Relaxed structures: Fm-3m Ag(110) on I-42d MgSiAs2(101)

6 cells of Ag(110) on 2 of MgSiAs2(101), with [1-10] along [010]; the film is strained by +2.2% and −0.4% in the plane and −0.3% along its normal. The learned potential PET-MAD placed the film on the substrate, for up to three pairs of terminations. DFT then relaxed up to 6 Å on each side of the interface, with the rest of the substrate held and the rest of the film rigid, and the same atoms of each slab alone.

The interface (Ag48As40Mg20Si20), relaxed in r2SCAN+rVV10:
128
Lattice="5.9008 0 0 0 12.1927 0 0 0 50.4" pbc="T T F"
As 1.973 11.892 6.797
Mg 0.703 9.879 7.638
Mg 0.472 1.369 8.072
As 1.628 3.747 8.379
As 4.248 9.484 8.57
Si 2.984 11.473 8.838
As 1.258 7.453 9.333
Si 0.31 5.349 9.408
As 4.251 1.155 9.598
Si 3 3.054 10.192
Si 5.794 9.175 10.316
As 4.375 4.934 10.707
As 1.496 10.916 10.675
Mg 2.864 6.967 11.412
Mg 0.037 0.71 11.557
As 1.713 2.647 12.149
As 4.6 8.711 12.246
Mg 0 4.532 12.822
Mg 2.95 10.628 12.822
As 4.426 0.419 13.654
As 1.475 6.516 13.654
Si 2.95 2.197 14.113
Si 0 8.294 14.113
As 4.213 4.079 14.758
As 1.262 10.175 14.758
Si 2.95 5.96 15.404
Si 0 12.056 15.404
As 1.475 1.641 15.863
As 4.426 7.738 15.863
Mg 0 3.625 16.695
Mg 2.95 9.722 16.695
As 1.688 5.507 17.34
As 4.638 11.603 17.34
Mg 2.95 1.291 17.986
Mg 0 7.388 17.986
As 4.426 3.275 18.817
As 1.475 9.372 18.817
Si 2.95 5.053 19.277
Si 0 11.15 19.277
As 1.262 0.838 19.922
As 4.213 6.934 19.922
Si 0 2.719 20.568
Si 2.95 8.815 20.568
As 1.475 4.497 21.027
As 4.426 10.594 21.027
Mg 2.95 0.385 21.859
Mg 0 6.481 21.859
As 4.638 2.266 22.504
As 1.688 8.362 22.504
Mg 2.95 4.147 23.149
Mg 0 10.243 23.149
As 1.475 0.035 23.981
As 4.426 6.131 23.981
Si 0 1.813 24.44
Si 2.95 7.909 24.44
As 1.262 3.694 25.086
As 4.213 9.79 25.086
Si 0 5.575 25.731
Si 2.95 11.671 25.731
As 4.426 1.257 26.191
As 1.475 7.353 26.191
Mg 2.95 3.241 27.022
Mg 0 9.337 27.022
As 4.676 5.06 27.698
As 1.643 11.28 27.661
Mg 2.94 6.875 28.27
Mg 5.863 0.967 28.377
As 4.261 8.998 28.941
As 1.538 2.899 29.194
Si 2.931 10.809 29.569
Si 5.865 4.577 29.698
As 1.234 6.503 30.175
As 4.183 0.441 30.362
Si 5.792 8.407 30.557
Si 2.82 2.277 31.101
As 1.387 10.136 31.261
As 4.516 3.929 31.6
Mg 2.13 7.64 32.336
Mg 5.782 12.105 32.421
As 4.757 7.826 32.577
Ag 0.703 2.698 32.685
Ag 3.025 1.4 33.555
Ag 3.398 5.442 33.589
Ag 0.469 5.573 33.645
Ag 3.308 9.927 33.574
Ag 0.358 9.659 33.866
Ag 4.877 3.394 34.973
Ag 4.786 11.841 35.013
Ag 1.906 3.546 35.079
Ag 1.941 7.565 35.137
Ag 1.772 11.699 35.106
Ag 4.872 7.544 35.221
Ag 0.418 1.531 36.508
Ag 3.328 1.521 36.487
Ag 0.413 5.491 36.53
Ag 3.393 5.502 36.498
Ag 3.361 9.663 36.485
Ag 0.426 9.642 36.607
Ag 4.83 3.499 37.944
Ag 4.832 11.681 37.928
Ag 1.894 3.522 37.972
Ag 1.898 7.574 37.964
Ag 4.832 7.584 37.973
Ag 1.897 11.675 37.971
Ag 0.413 1.489 39.389
Ag 3.364 1.489 39.389
Ag 0.413 5.553 39.389
Ag 3.364 5.553 39.389
Ag 0.413 9.618 39.389
Ag 3.364 9.618 39.389
Ag 1.892 3.521 40.805
Ag 4.842 3.521 40.805
Ag 1.892 7.586 40.805
Ag 4.842 7.586 40.805
Ag 1.892 11.65 40.805
Ag 4.842 11.65 40.805
Ag 0.415 1.489 42.302
Ag 3.365 1.489 42.302
Ag 0.415 5.553 42.302
Ag 3.365 5.553 42.302
Ag 0.415 9.617 42.302
Ag 3.365 9.617 42.302
Ag 1.887 3.521 43.61
Ag 4.837 3.521 43.61
Ag 1.887 7.585 43.61
Ag 4.837 7.585 43.61
Ag 1.887 11.65 43.61
Ag 4.837 11.65 43.61

The strained slab of Fm-3m Ag(110) alone (Ag48), relaxed in r2SCAN+rVV10:
48
Lattice="5.9008 0 0 0 12.1927 0 0 0 23.04" pbc="T T F"
Ag 0.415 1.494 6.578
Ag 3.365 1.494 6.578
Ag 0.415 5.558 6.578
Ag 3.365 5.558 6.578
Ag 0.415 9.622 6.578
Ag 3.365 9.622 6.578
Ag 1.892 3.525 7.887
Ag 4.843 3.525 7.887
Ag 1.892 7.589 7.887
Ag 4.843 7.589 7.887
Ag 1.892 11.654 7.887
Ag 4.843 11.654 7.887
Ag 0.417 1.492 9.383
Ag 3.368 1.492 9.383
Ag 0.417 5.557 9.383
Ag 3.368 5.557 9.383
Ag 0.417 9.621 9.383
Ag 3.368 9.621 9.383
Ag 1.892 3.524 10.796
Ag 4.842 3.524 10.796
Ag 1.892 7.588 10.796
Ag 4.842 7.588 10.796
Ag 1.892 11.653 10.796
Ag 4.842 11.653 10.796
Ag 0.416 1.492 12.241
Ag 3.366 1.492 12.241
Ag 0.416 5.556 12.241
Ag 3.366 5.556 12.241
Ag 0.416 9.62 12.241
Ag 3.366 9.62 12.241
Ag 1.894 3.524 13.656
Ag 4.845 3.524 13.656
Ag 1.894 7.588 13.656
Ag 4.845 7.588 13.656
Ag 1.894 11.652 13.656
Ag 4.845 11.652 13.656
Ag 0.417 1.491 15.153
Ag 3.368 1.491 15.153
Ag 0.417 5.556 15.153
Ag 3.368 5.556 15.153
Ag 0.417 9.62 15.153
Ag 3.368 9.62 15.153
Ag 1.889 3.523 16.462
Ag 4.84 3.523 16.462
Ag 1.889 7.588 16.462
Ag 4.84 7.588 16.462
Ag 1.889 11.652 16.462
Ag 4.84 11.652 16.462

The interface (Ag48As40Mg20Si20), relaxed in r2SCAN+rVV10:
128
Lattice="5.9008 0 0 0 12.1927 0 0 0 50.4" pbc="T T F"
As 3.879 5.137 6.98
Mg 3.267 7.622 7.798
As 4.473 9.982 7.976
Mg 0.896 1.239 8.067
As 1.822 3.892 8.105
Si 5.691 5.374 8.629
Si 2.836 11.668 8.569
As 1.031 7.398 9.113
As 4.349 1.261 9.29
Si 5.776 9.337 9.876
Si 3.106 3.167 10.02
As 1.506 10.967 10.451
As 4.457 4.982 10.575
Mg 2.785 6.966 11.186
Mg 0.028 0.725 11.33
As 1.72 2.644 11.879
As 4.617 8.751 11.888
Mg 0 4.532 12.571
Mg 2.95 10.628 12.571
As 4.426 0.419 13.402
As 1.475 6.516 13.402
Si 2.95 2.197 13.862
Si 0 8.294 13.862
As 4.213 4.079 14.507
As 1.262 10.175 14.507
Si 2.95 5.96 15.152
Si 0 12.056 15.152
As 1.475 1.641 15.612
As 4.426 7.738 15.612
Mg 0 3.625 16.443
Mg 2.95 9.722 16.443
As 1.688 5.507 17.089
As 4.638 11.603 17.089
Mg 2.95 1.291 17.734
Mg 0 7.388 17.734
As 4.426 3.275 18.566
As 1.475 9.372 18.566
Si 2.95 5.053 19.025
Si 0 11.15 19.025
As 1.262 0.838 19.671
As 4.213 6.934 19.671
Si 0 2.719 20.316
Si 2.95 8.815 20.316
As 1.475 4.497 20.776
As 4.426 10.594 20.776
Mg 2.95 0.385 21.607
Mg 0 6.481 21.607
As 4.638 2.266 22.253
As 1.688 8.362 22.253
Mg 2.95 4.147 22.898
Mg 0 10.243 22.898
As 1.475 0.035 23.73
As 4.426 6.131 23.73
Si 0 1.813 24.189
Si 2.95 7.909 24.189
As 1.262 3.694 24.834
As 4.213 9.79 24.834
Si 0 5.575 25.48
Si 2.95 11.671 25.48
As 4.426 1.257 25.939
As 1.475 7.353 25.939
Mg 2.95 3.241 26.771
Mg 0 9.337 26.771
As 4.649 5.153 27.431
As 1.694 11.193 27.442
Mg 5.884 0.873 28.009
Mg 2.924 7.024 28.103
As 1.44 2.888 28.809
As 4.469 8.976 28.917
Si 0.081 4.73 29.336
Si 2.93 10.661 29.398
As 4.138 0.436 29.944
As 1.24 6.631 30.101
Si 2.986 2.421 30.496
Si 5.7 8.405 30.867
As 4.437 4.185 30.992
Mg 0.326 0.229 31.329
As 1.528 10.084 31.272
Mg 3.181 6.326 31.854
As 1.772 2.085 32.441
Ag 4.738 8.269 33.22
Ag 1.81 8.354 33.414
Ag 4.718 4.201 33.544
Ag 1.678 4.376 33.543
Ag 1.786 11.937 33.577
Ag 4.61 12.179 33.585
Ag 3.184 2.107 34.837
Ag 0.257 6.325 34.843
Ag 3.218 6.317 34.795
Ag 0.199 2.094 34.914
Ag 0.205 10.168 34.939
Ag 3.27 10.136 34.994
Ag 1.722 4.195 36.334
Ag 4.667 4.192 36.301
Ag 1.725 0.067 36.364
Ag 4.673 0.09 36.373
Ag 1.721 8.216 36.367
Ag 4.689 8.181 36.353
Ag 3.195 2.144 37.734
Ag 0.255 2.143 37.763
Ag 0.245 6.175 37.774
Ag 3.202 6.186 37.764
Ag 0.246 10.246 37.804
Ag 3.204 10.244 37.812
Ag 1.724 0.091 39.21
Ag 4.675 0.091 39.21
Ag 1.724 4.155 39.21
Ag 4.675 4.155 39.21
Ag 1.724 8.22 39.21
Ag 4.675 8.22 39.21
Ag 0.252 2.123 40.625
Ag 3.203 2.123 40.625
Ag 0.252 6.188 40.625
Ag 3.203 6.188 40.625
Ag 0.252 10.252 40.625
Ag 3.203 10.252 40.625
Ag 1.726 0.091 42.122
Ag 4.676 0.091 42.122
Ag 1.726 4.155 42.122
Ag 4.676 4.155 42.122
Ag 1.726 8.219 42.122
Ag 4.676 8.219 42.122
Ag 0.247 2.123 43.43
Ag 3.198 2.123 43.43
Ag 0.247 6.187 43.43
Ag 3.198 6.187 43.43
Ag 0.247 10.252 43.43
Ag 3.198 10.252 43.43
